Relaxed surfaces of YZr4N4 (I4/m)

Miller indices refer to the conventional cell with roughly a = 7.5 Å, c = 4.6 Å. A slab's termination, or an adsorbate's site, needn't be the most stable one. Unless it was free, the lattice is the bulk crystal's, which may come from another functional.

A (310) slab (16 N, 4 Y and 16 Zr atoms), relaxed in r2SCAN:
36
Lattice="4.5735 0 0 2.2868 11.741 0 0 0 22.6129" pbc="T T F"
Y 4.574 2.304 7.656
N 4.574 4.781 7.749
N 4.574 9.371 7.712
Zr 2.287 4.912 7.843
N 2.287 7.061 7.811
Zr 2.287 9.361 7.816
N 2.287 11.633 7.789
Zr 4.574 7.112 7.974
Zr 4.574 11.513 7.96
Zr 4.574 4.641 9.988
N 2.287 4.696 9.989
N 2.287 0.061 10.136
Zr 4.574 0.105 10.14
N 4.574 2.335 10.059
N 4.574 6.974 10.106
Zr 2.287 2.374 10.233
Zr 2.287 6.941 10.208
Y 4.574 9.38 10.215
Y 2.287 4.709 12.398
Zr 4.574 7.148 12.405
Zr 4.574 11.715 12.38
Zr 4.574 2.244 12.473
N 2.287 2.287 12.477
N 2.287 7.115 12.507
N 4.574 0.013 12.554
Zr 2.287 9.449 12.625
N 4.574 9.394 12.623
Zr 2.287 6.977 14.639
Zr 2.287 2.576 14.653
N 4.574 2.456 14.824
Zr 4.574 4.728 14.797
N 4.574 7.028 14.802
Zr 4.574 9.177 14.77
N 2.287 4.718 14.901
N 2.287 9.308 14.864
Y 4.574 0.044 14.957

A (310) slab with CO added as an adsorbate (1 C, 32 N, 1 O, 8 Y and 32 Zr atoms), relaxed in r2SCAN with the first 36 atoms held:
74
Lattice="9.147 0 0 2.2868 11.741 0 0 0 22.6129" pbc="T T F"
Y 4.574 2.304 6.406
Y 9.147 2.304 6.406
N 4.574 4.781 6.499
N 9.147 4.781 6.499
N 4.574 9.371 6.462
N 9.147 9.371 6.462
N 2.287 11.633 6.539
N 6.86 11.633 6.539
Zr 2.287 4.912 6.593
Zr 6.86 4.912 6.593
N 2.287 7.061 6.561
N 6.86 7.061 6.561
Zr 2.287 9.361 6.566
Zr 6.86 9.361 6.566
Zr 4.574 7.112 6.724
Zr 9.147 7.112 6.724
Zr 4.574 11.513 6.71
Zr 9.147 11.513 6.71
Zr 4.574 4.641 8.738
Zr 9.147 4.641 8.738
N 2.287 4.696 8.739
N 6.86 4.696 8.739
N 4.574 2.335 8.809
N 9.147 2.335 8.809
N 2.287 0.061 8.886
Zr 4.574 0.105 8.89
N 6.86 0.061 8.886
Zr 9.147 0.105 8.89
N 4.574 6.974 8.856
N 9.147 6.974 8.856
Zr 2.287 2.374 8.983
Zr 6.86 2.374 8.983
Zr 2.287 6.941 8.958
Zr 6.86 6.941 8.958
Y 4.574 9.38 8.965
Y 9.147 9.38 8.965
Y 6.852 4.721 11.145
Zr 9.145 11.715 11.106
Zr 4.59 2.247 11.206
N 2.286 2.276 11.232
N 6.853 2.291 11.238
Zr 9.125 2.253 11.21
Y 2.293 4.706 11.156
Zr 4.571 7.145 11.153
Zr 9.155 7.141 11.15
N 4.586 0.027 11.303
N 9.137 0.027 11.311
N 2.293 7.116 11.264
N 6.859 7.119 11.264
Zr 4.578 11.713 11.256
Zr 2.278 9.444 11.359
N 4.575 9.397 11.38
Zr 6.87 9.444 11.36
N 9.145 9.394 11.373
Zr 2.278 2.488 13.368
Zr 6.852 2.619 13.409
Zr 2.315 6.996 13.396
Zr 6.839 6.993 13.389
Zr 9.175 4.735 13.543
Zr 9.149 9.155 13.511
Zr 4.579 9.323 13.547
C 2.264 0.117 13.572
N 4.595 2.478 13.553
N 9.113 2.48 13.553
Zr 4.54 4.747 13.557
N 6.852 4.738 13.64
N 9.152 7.019 13.552
N 4.57 7.07 13.57
N 2.271 9.306 13.591
N 6.913 9.277 13.562
Y 9.084 0.057 13.713
N 2.291 4.732 13.664
Y 4.569 0.039 13.766
O 4.839 11.077 14.776

A (310) slab with O added as an adsorbate (32 N, 1 O, 8 Y and 32 Zr atoms), relaxed in r2SCAN with the first 36 atoms held:
73
Lattice="9.147 0 0 2.2868 11.741 0 0 0 22.6129" pbc="T T F"
Y 4.574 2.304 6.406
Y 9.147 2.304 6.406
N 4.574 4.781 6.499
N 9.147 4.781 6.499
N 4.574 9.371 6.462
N 9.147 9.371 6.462
N 2.287 11.633 6.539
N 6.86 11.633 6.539
Zr 2.287 4.912 6.593
Zr 6.86 4.912 6.593
N 2.287 7.061 6.561
N 6.86 7.061 6.561
Zr 2.287 9.361 6.566
Zr 6.86 9.361 6.566
Zr 4.574 7.112 6.724
Zr 9.147 7.112 6.724
Zr 4.574 11.513 6.71
Zr 9.147 11.513 6.71
Zr 4.574 4.641 8.738
Zr 9.147 4.641 8.738
N 2.287 4.696 8.739
N 6.86 4.696 8.739
N 4.574 2.335 8.809
N 9.147 2.335 8.809
N 2.287 0.061 8.886
Zr 4.574 0.105 8.89
N 6.86 0.061 8.886
Zr 9.147 0.105 8.89
N 4.574 6.974 8.856
N 9.147 6.974 8.856
Zr 2.287 2.374 8.983
Zr 6.86 2.374 8.983
Zr 2.287 6.941 8.958
Zr 6.86 6.941 8.958
Y 4.574 9.38 8.965
Y 9.147 9.38 8.965
Y 6.864 4.708 11.146
Zr 9.147 7.147 11.146
Zr 4.573 11.713 11.112
Zr 9.147 11.719 11.149
N 2.287 2.281 11.226
Zr 4.555 2.263 11.207
N 6.86 2.267 11.236
Zr 9.165 2.262 11.206
Y 2.283 4.708 11.152
Zr 4.574 7.149 11.154
N 4.585 0.017 11.309
N 9.136 0.016 11.311
N 2.286 7.109 11.259
N 6.861 7.108 11.254
Zr 2.303 9.432 11.361
N 4.573 9.395 11.369
Zr 6.845 9.43 11.363
N 9.147 9.418 11.374
Zr 6.864 2.543 13.375
Zr 2.283 2.578 13.405
Zr 2.281 6.982 13.388
Zr 6.866 6.977 13.387
O 6.86 0.03 13.521
Zr 4.581 4.712 13.531
Zr 9.139 4.723 13.516
Zr 4.574 9.174 13.518
Zr 9.147 9.193 13.487
N 4.579 2.444 13.587
N 9.141 2.443 13.587
N 2.285 4.722 13.65
N 6.862 4.701 13.643
N 4.575 7.021 13.565
N 9.145 7.042 13.584
N 2.281 9.317 13.611
N 6.865 9.314 13.611
Y 4.584 0.047 13.659
Y 9.137 0.045 13.66

A (310) slab with H added as an adsorbate (1 H, 32 N, 8 Y and 32 Zr atoms), relaxed in r2SCAN with the first 36 atoms held:
73
Lattice="9.147 0 0 2.2868 11.741 0 0 0 22.6129" pbc="T T F"
Y 4.574 2.304 6.406
Y 9.147 2.304 6.406
N 4.574 4.781 6.499
N 9.147 4.781 6.499
N 4.574 9.371 6.462
N 9.147 9.371 6.462
N 2.287 11.633 6.539
N 6.86 11.633 6.539
Zr 2.287 4.912 6.593
Zr 6.86 4.912 6.593
N 2.287 7.061 6.561
N 6.86 7.061 6.561
Zr 2.287 9.361 6.566
Zr 6.86 9.361 6.566
Zr 4.574 7.112 6.724
Zr 9.147 7.112 6.724
Zr 4.574 11.513 6.71
Zr 9.147 11.513 6.71
Zr 4.574 4.641 8.738
Zr 9.147 4.641 8.738
N 2.287 4.696 8.739
N 6.86 4.696 8.739
N 4.574 2.335 8.809
N 9.147 2.335 8.809
N 2.287 0.061 8.886
Zr 4.574 0.105 8.89
N 6.86 0.061 8.886
Zr 9.147 0.105 8.89
N 4.574 6.974 8.856
N 9.147 6.974 8.856
Zr 2.287 2.374 8.983
Zr 6.86 2.374 8.983
Zr 2.287 6.941 8.958
Zr 6.86 6.941 8.958
Y 4.574 9.38 8.965
Y 9.147 9.38 8.965
Y 2.29 4.708 11.146
Y 6.857 4.709 11.148
Zr 4.573 11.728 11.118
Zr 9.147 11.714 11.134
N 2.287 2.291 11.217
Zr 4.579 2.253 11.216
N 6.86 2.29 11.225
Zr 9.142 2.254 11.217
Zr 4.574 7.147 11.152
Zr 9.148 7.151 11.153
N 4.572 0.017 11.305
N 9.148 0.017 11.306
N 2.286 7.111 11.259
N 6.861 7.112 11.258
Zr 2.29 9.447 11.376
N 4.574 9.393 11.375
Zr 6.858 9.447 11.377
N 9.147 9.39 11.367
H 2.286 0.221 13.327
Zr 2.288 2.576 13.39
Zr 6.859 2.57 13.399
Zr 2.282 6.976 13.39
Zr 6.866 6.979 13.39
N 9.147 7.025 13.55
Zr 4.574 9.156 13.522
Zr 9.148 9.184 13.514
N 4.569 2.463 13.569
N 9.153 2.461 13.568
Zr 4.575 4.721 13.552
Zr 9.146 4.718 13.552
N 4.574 7.03 13.558
N 2.29 9.309 13.615
N 6.857 9.308 13.613
Y 4.597 0.046 13.696
Y 9.123 0.047 13.696
N 2.287 4.719 13.653
N 6.862 4.721 13.656

A (310) slab with H added as an adsorbate (1 H, 32 N, 8 Y and 32 Zr atoms), relaxed in r2SCAN with the first 36 atoms held:
73
Lattice="9.147 0 0 2.2868 11.741 0 0 0 22.6129" pbc="T T F"
Y 4.574 2.304 6.406
Y 9.147 2.304 6.406
N 4.574 4.781 6.499
N 9.147 4.781 6.499
N 4.574 9.371 6.462
N 9.147 9.371 6.462
N 2.287 11.633 6.539
N 6.86 11.633 6.539
Zr 2.287 4.912 6.593
Zr 6.86 4.912 6.593
N 2.287 7.061 6.561
N 6.86 7.061 6.561
Zr 2.287 9.361 6.566
Zr 6.86 9.361 6.566
Zr 4.574 7.112 6.724
Zr 9.147 7.112 6.724
Zr 4.574 11.513 6.71
Zr 9.147 11.513 6.71
Zr 4.574 4.641 8.738
Zr 9.147 4.641 8.738
N 2.287 4.696 8.739
N 6.86 4.696 8.739
N 4.574 2.335 8.809
N 9.147 2.335 8.809
N 2.287 0.061 8.886
Zr 4.574 0.105 8.89
N 6.86 0.061 8.886
Zr 9.147 0.105 8.89
N 4.574 6.974 8.856
N 9.147 6.974 8.856
Zr 2.287 2.374 8.983
Zr 6.86 2.374 8.983
Zr 2.287 6.941 8.958
Zr 6.86 6.941 8.958
Y 4.574 9.38 8.965
Y 9.147 9.38 8.965
Y 6.855 4.72 11.139
Zr 9.149 7.144 11.148
Zr 4.573 11.708 11.135
Zr 9.147 11.708 11.131
Zr 4.574 2.242 11.228
Zr 9.147 2.245 11.229
N 6.862 2.299 11.209
Y 2.292 4.702 11.15
Zr 4.572 7.155 11.15
N 4.578 0.015 11.318
N 9.142 0.018 11.319
N 2.285 2.273 11.251
N 2.288 7.112 11.259
N 6.86 7.119 11.259
N 4.573 9.398 11.382
N 9.148 9.379 11.363
Zr 2.275 9.451 11.379
Zr 6.873 9.452 11.38
Zr 2.293 2.563 13.415
Zr 6.854 2.611 13.355
Zr 2.293 6.975 13.387
Zr 6.855 6.983 13.389
N 4.572 7.043 13.548
N 9.149 7.008 13.535
Zr 4.572 9.199 13.519
Zr 9.15 9.172 13.546
N 4.581 2.462 13.57
N 9.141 2.466 13.564
Zr 4.573 4.732 13.553
Zr 9.147 4.728 13.58
N 2.297 9.287 13.6
N 6.85 9.295 13.602
Y 4.737 0.012 13.749
N 2.288 4.706 13.657
N 6.86 4.751 13.657
Y 8.981 0.012 13.75
H 9.154 10.864 14.734

A (310) slab with OH added as an adsorbate (1 H, 32 N, 1 O, 8 Y and 32 Zr atoms), relaxed in r2SCAN with the first 36 atoms held:
74
Lattice="9.147 0 0 2.2868 11.741 0 0 0 22.6129" pbc="T T F"
Y 4.574 2.304 6.406
Y 9.147 2.304 6.406
N 4.574 4.781 6.499
N 9.147 4.781 6.499
N 4.574 9.371 6.462
N 9.147 9.371 6.462
N 2.287 11.633 6.539
N 6.86 11.633 6.539
Zr 2.287 4.912 6.593
Zr 6.86 4.912 6.593
N 2.287 7.061 6.561
N 6.86 7.061 6.561
Zr 2.287 9.361 6.566
Zr 6.86 9.361 6.566
Zr 4.574 7.112 6.724
Zr 9.147 7.112 6.724
Zr 4.574 11.513 6.71
Zr 9.147 11.513 6.71
Zr 4.574 4.641 8.738
Zr 9.147 4.641 8.738
N 2.287 4.696 8.739
N 6.86 4.696 8.739
N 4.574 2.335 8.809
N 9.147 2.335 8.809
N 2.287 0.061 8.886
Zr 4.574 0.105 8.89
N 6.86 0.061 8.886
Zr 9.147 0.105 8.89
N 4.574 6.974 8.856
N 9.147 6.974 8.856
Zr 2.287 2.374 8.983
Zr 6.86 2.374 8.983
Zr 2.287 6.941 8.958
Zr 6.86 6.941 8.958
Y 4.574 9.38 8.965
Y 9.147 9.38 8.965
Y 2.279 4.723 11.138
Zr 4.576 7.145 11.15
Zr 4.573 11.7 11.144
Zr 9.147 11.709 11.138
Zr 4.575 2.243 11.232
Zr 9.146 2.242 11.23
N 2.289 2.3 11.201
Y 6.867 4.701 11.152
Zr 9.145 7.159 11.153
N 0.004 0.018 11.318
N 4.57 0.022 11.318
N 6.858 2.273 11.254
N 2.286 7.122 11.256
N 6.861 7.114 11.257
N 4.574 9.366 11.359
N 9.147 9.401 11.387
Zr 2.298 9.459 11.385
Zr 6.849 9.457 11.383
Zr 2.277 2.625 13.339
Zr 6.87 2.562 13.423
Zr 2.277 6.984 13.387
Zr 6.871 6.974 13.385
N 4.576 7.019 13.525
N 9.146 7.046 13.549
Zr 4.578 9.178 13.549
Zr 9.144 9.202 13.526
N 4.564 2.463 13.567
N 9.157 2.453 13.577
Zr 4.573 4.727 13.584
Zr 9.148 4.736 13.55
N 2.275 9.288 13.605
N 6.871 9.278 13.603
N 6.859 4.703 13.661
N 2.289 4.762 13.666
Y 0.225 0.016 13.777
Y 4.348 0.02 13.777
O 4.58 10.907 15.001
H 4.582 10.665 15.936

A (310) slab with OH added as an adsorbate (1 H, 32 N, 1 O, 8 Y and 32 Zr atoms), relaxed in r2SCAN with the first 36 atoms held:
74
Lattice="9.147 0 0 2.2868 11.741 0 0 0 22.6129" pbc="T T F"
Y 4.574 2.304 6.406
Y 9.147 2.304 6.406
N 4.574 4.781 6.499
N 9.147 4.781 6.499
N 4.574 9.371 6.462
N 9.147 9.371 6.462
N 2.287 11.633 6.539
N 6.86 11.633 6.539
Zr 2.287 4.912 6.593
Zr 6.86 4.912 6.593
N 2.287 7.061 6.561
N 6.86 7.061 6.561
Zr 2.287 9.361 6.566
Zr 6.86 9.361 6.566
Zr 4.574 7.112 6.724
Zr 9.147 7.112 6.724
Zr 4.574 11.513 6.71
Zr 9.147 11.513 6.71
Zr 4.574 4.641 8.738
Zr 9.147 4.641 8.738
N 2.287 4.696 8.739
N 6.86 4.696 8.739
N 4.574 2.335 8.809
N 9.147 2.335 8.809
N 2.287 0.061 8.886
Zr 4.574 0.105 8.89
N 6.86 0.061 8.886
Zr 9.147 0.105 8.89
N 4.574 6.974 8.856
N 9.147 6.974 8.856
Zr 2.287 2.374 8.983
Zr 6.86 2.374 8.983
Zr 2.287 6.941 8.958
Zr 6.86 6.941 8.958
Y 4.574 9.38 8.965
Y 9.147 9.38 8.965
Y 2.277 4.708 11.143
Y 6.87 4.707 11.143
Zr 4.574 7.153 11.147
Zr 9.147 7.152 11.146
Zr 4.573 11.703 11.133
Zr 9.147 11.712 11.128
Zr 4.572 2.233 11.22
Zr 9.148 2.247 11.22
N 2.296 2.305 11.233
N 6.85 2.303 11.231
N 4.575 0.021 11.305
N 9.145 0.017 11.3
N 2.294 7.098 11.267
N 6.853 7.098 11.267
N 4.572 9.385 11.362
N 9.148 9.391 11.373
Zr 2.29 9.452 11.373
Zr 6.857 9.45 11.372
Zr 2.273 2.571 13.392
Zr 6.873 2.569 13.392
Zr 2.276 6.98 13.389
Zr 6.871 6.98 13.389
N 4.574 2.455 13.537
N 4.574 7.018 13.518
Zr 4.575 9.175 13.51
Zr 9.146 9.179 13.519
N 9.147 2.454 13.585
N 2.269 4.717 13.596
N 6.877 4.716 13.595
Zr 9.146 4.725 13.56
N 9.146 7.028 13.553
N 2.285 9.295 13.613
N 6.861 9.297 13.615
Y 4.567 0.039 13.703
Y 9.153 0.036 13.704
Zr 4.574 4.736 13.904
O 4.569 4.759 15.867
H 4.513 4.357 16.731

A (001) slab (20 N, 5 Y and 20 Zr atoms), relaxed in r2SCAN:
45
Lattice="7.4256 0 0 0 7.4256 0 0 0 24.447" pbc="T T F"
Y 0 0 7.551
N 5.121 0.766 7.593
N 0.766 2.305 7.593
N 6.659 5.121 7.593
N 2.305 6.659 7.593
Zr 2.897 1.349 7.765
Zr 6.076 2.897 7.765
Zr 1.349 4.529 7.765
Zr 4.529 6.076 7.765
Zr 5.112 0.806 9.932
N 2.95 1.424 9.944
Zr 0.806 2.314 9.932
N 6.002 2.95 9.944
N 1.424 4.476 9.944
Zr 6.62 5.112 9.932
N 4.476 6.002 9.944
Zr 2.314 6.62 9.932
Y 3.713 3.713 9.978
Y 0 0 12.224
N 5.14 0.772 12.224
Zr 2.888 1.355 12.224
N 0.772 2.285 12.224
Zr 6.07 2.888 12.224
Zr 1.355 4.538 12.224
N 6.653 5.14 12.224
Zr 4.538 6.07 12.224
N 2.285 6.653 12.224
Zr 5.112 0.806 14.515
N 2.95 1.424 14.503
Zr 0.806 2.314 14.515
N 6.002 2.95 14.503
Y 3.713 3.713 14.469
N 1.424 4.476 14.503
Zr 6.62 5.112 14.515
N 4.476 6.002 14.503
Zr 2.314 6.62 14.515
Zr 2.897 1.349 16.682
Zr 6.076 2.897 16.682
Zr 1.349 4.529 16.682
Zr 4.529 6.076 16.682
Y 0 0 16.896
N 5.121 0.766 16.854
N 0.766 2.305 16.854
N 6.659 5.121 16.854
N 2.305 6.659 16.854

A (103) slab (28 N, 7 Y and 28 Zr atoms), relaxed in r2SCAN:
63
Lattice="7.4256 0 0 -3.7128 11.3708 0 0 0 25.4214" pbc="T T F"
Zr 6.089 2.494 7.764
N 0.73 1.949 7.859
N 5.18 0.631 8.067
Zr 2.816 1.256 8.067
Y 3.732 11.144 8.124
N -1.388 10.533 8.349
N 2.933 9.039 8.681
Zr 0.796 10.002 8.66
Zr -2.331 8.516 8.98
N 4.459 6.389 9.281
Zr 2.347 6.995 9.28
Y 3.717 4.157 9.494
Zr -0.809 5.529 9.52
N 1.416 4.914 9.558
N 6.014 3.351 9.761
Zr 0.828 2.814 9.908
N 2.934 1.86 10.132
Zr 5.084 1.238 10.319
Zr -1.39 11.002 10.672
N 0.77 10.434 10.8
Zr 2.906 9.575 10.983
N -2.288 8.944 11.114
Y 0.002 8.209 11.285
N 2.29 7.447 11.364
Zr 4.526 6.839 11.548
N -0.763 5.938 11.619
Zr 1.393 5.354 11.822
Zr 6.06 3.736 12.054
N 0.765 3.154 12.193
Zr 2.893 2.263 12.393
N 5.136 1.658 12.545
Y 0 0.92 12.711
N 2.29 0.182 12.876
Zr 0.82 10.948 13.028
N 2.948 10.056 13.228
Zr -2.347 9.474 13.367
Zr 2.32 7.856 13.599
N 4.476 7.272 13.802
Zr -0.813 6.371 13.873
Y 3.71 5.002 14.136
N 1.423 5.763 14.057
N 6.001 4.266 14.308
Zr 0.806 3.635 14.438
N 2.943 2.776 14.621
Zr 5.102 2.209 14.75
Zr 2.342 0.602 15.102
N 0.779 11.35 15.289
Zr 2.885 10.397 15.514
N -2.301 9.859 15.66
Zr 4.522 7.681 15.902
N 2.297 8.296 15.863
Y -0.005 9.054 15.927
Zr 1.366 6.216 16.142
N -0.747 6.821 16.141
Zr -1.382 4.695 16.441
N 0.78 4.171 16.74
Zr 2.917 3.208 16.762
N 5.101 2.677 17.072
Y -0.019 2.066 17.297
Zr 4.61 0.584 17.354
N 2.246 1.209 17.355
N 2.982 11.261 17.562
Zr -2.376 10.716 17.657

A (110) slab (12 N, 3 Y and 12 Zr atoms), relaxed in r2SCAN with the first 9 atoms held:
27
Lattice="4.5735 0 0 2.2868 5.2507 0 0 0 29.9804" pbc="T T F"
Y 2.287 0 12.901
N 2.287 2.149 13.985
Zr 4.574 2.239 13.972
N 4.574 4.167 15.05
Zr 2.287 4.179 15.14
Zr 2.287 1.072 15.912
N 4.574 1.084 16.003
Zr 4.574 3.011 17.08
N 2.287 3.102 17.068
Y 4.574 0.197 7.597
N 4.574 2.096 8.759
Zr 2.287 2.129 8.902
N 2.287 4.184 9.66
Zr 4.574 4.103 9.853
Zr 4.574 0.979 10.726
N 2.287 1.079 10.775
Zr 2.287 3.04 11.842
N 4.574 3.076 11.828
Y 2.287 5.243 18.176
Zr 2.287 2.263 19.181
N 4.574 2.157 19.253
N 2.287 4.157 20.392
Zr 4.574 4.222 20.476
Zr 4.574 1.107 21.111
N 2.287 1.116 21.258
Zr 2.287 2.94 22.19
N 4.574 2.955 22.294

A (100) slab (12 N, 3 Y and 12 Zr atoms), relaxed in r2SCAN with the first 9 atoms held:
27
Lattice="4.5735 0 0 0 7.4256 0 0 0 25.6854" pbc="T T F"
Y 2.287 3.713 11.363
N 2.287 1.427 12.116
Zr 0 1.371 12.189
Zr 2.287 6.6 12.734
N 0 6.673 12.79
N 2.287 4.466 13.649
Zr 0 4.539 13.704
Zr 2.287 2.341 14.25
N 0 2.286 14.323
Y 0 7.215 7.578
N 0 5.125 8.38
Zr 2.287 5.085 8.624
Zr 0 2.997 9.09
N 2.287 2.971 9.08
N 0 0.729 9.795
Zr 2.287 0.874 9.919
N 2.287 6.006 10.612
Zr 0 6.067 10.567
Y 0 7.419 15.021
N 0 5.138 15.906
Zr 2.287 5.037 15.987
Zr 0 2.854 16.412
N 2.287 2.942 16.519
Zr 2.287 0.85 17.296
N 0 0.818 17.359
Zr 0 6.213 17.823
N 2.287 6.191 17.917

A (112) slab (40 N, 10 Y and 40 Zr atoms), relaxed in r2SCAN:
90
Lattice="5.7271 0 0 0 21.0029 0 0 0 25.7828" pbc="T T F"
Y 0.31 20.823 7.492
Zr 1.112 3.008 8.217
Zr 1.204 13.482 8.23
N 1.237 18.914 8.168
N 1.172 8.256 8.299
N 1.979 1.019 8.483
Zr 1.991 6.398 8.649
N 2.18 11.647 8.633
Zr 2.023 16.951 8.632
N 2.799 4.088 8.884
Zr 2.662 9.462 8.935
N 2.838 14.599 8.908
Zr 2.859 19.966 9.033
Zr 3.815 2.157 9.316
N 3.767 7.413 9.303
N 3.805 17.871 9.331
Zr 3.866 12.715 9.453
Y 4.807 15.737 9.548
Y 4.758 5.22 9.557
N 0.07 3.076 10.139
Zr 5.711 8.282 10.081
N 0.132 13.601 10.144
Zr 0.037 18.783 10.135
Zr 1.144 1.059 10.639
N 1.022 6.34 10.551
N 1.062 16.83 10.559
Zr 1.133 11.588 10.655
N 1.875 9.44 10.929
Zr 1.837 4.16 10.959
Zr 1.865 14.7 10.962
N 1.917 19.922 11.012
N 2.909 2.154 11.417
N 2.926 12.659 11.448
Zr 2.919 7.486 11.454
Zr 2.93 17.991 11.452
Y 3.904 0.002 11.879
Y 3.911 10.496 11.881
Zr 4.886 3.012 12.213
N 4.914 8.344 12.242
Zr 4.932 13.525 12.252
N 4.908 18.848 12.256
N 0.131 1.076 12.685
Zr 0.22 6.331 12.726
N 0.167 11.579 12.724
Zr 0.222 16.838 12.701
N 0.995 4.173 13.058
Zr 0.941 9.421 13.057
N 1.031 14.677 13.097
Zr 0.94 19.917 13.082
Zr 1.957 2.228 13.531
N 1.975 7.408 13.541
N 1.98 17.907 13.527
Zr 2.002 12.74 13.569
Y 2.978 5.256 13.902
Y 2.985 15.75 13.903
N 3.963 3.093 14.335
Zr 3.97 8.266 14.329
Zr 3.958 18.764 14.331
N 3.98 13.598 14.366
Zr 5.023 1.052 14.821
Zr 5.052 11.593 14.824
N 4.972 16.833 14.771
N 5.013 6.312 14.853
Zr 0.028 4.164 15.128
Zr 0.017 14.693 15.144
N 0.14 9.412 15.232
N 0.1 19.925 15.224
N 1.03 2.151 15.639
N 1.091 12.676 15.644
Zr 1.125 17.972 15.648
Zr 1.177 7.47 15.701
Y 2.081 0.016 16.235
Y 2.131 10.533 16.226
Zr 3.023 3.037 16.329
N 3.122 8.339 16.48
Zr 3.074 13.595 16.467
N 3.084 18.884 16.452
Zr 4.03 16.789 16.75
Zr 4.227 6.291 16.848
N 4.051 1.153 16.875
N 4.089 11.664 16.898
Zr 4.897 9.355 17.133
N 4.708 4.105 17.15
Zr 4.865 19.804 17.151
N 4.91 14.733 17.3
N 5.716 7.496 17.484
Zr 5.685 2.27 17.553
Zr 0.05 12.744 17.566
N 5.652 17.841 17.614
Y 0.852 15.932 18.291
